Relaxed crystal structures

ZrSiO4 (I41/a), relaxed in SCAN:
{"group": "I4_1/a", "origin": 2, "cell": {"a": 4.734, "c": 10.526}, "sites": [["Zr", "4a", 0, 0.25, 0.125], ["Si", "4b", 0, 0.25, 0.625], ["O", "16f", 0.1574, 0.0084, 0.2978]]}
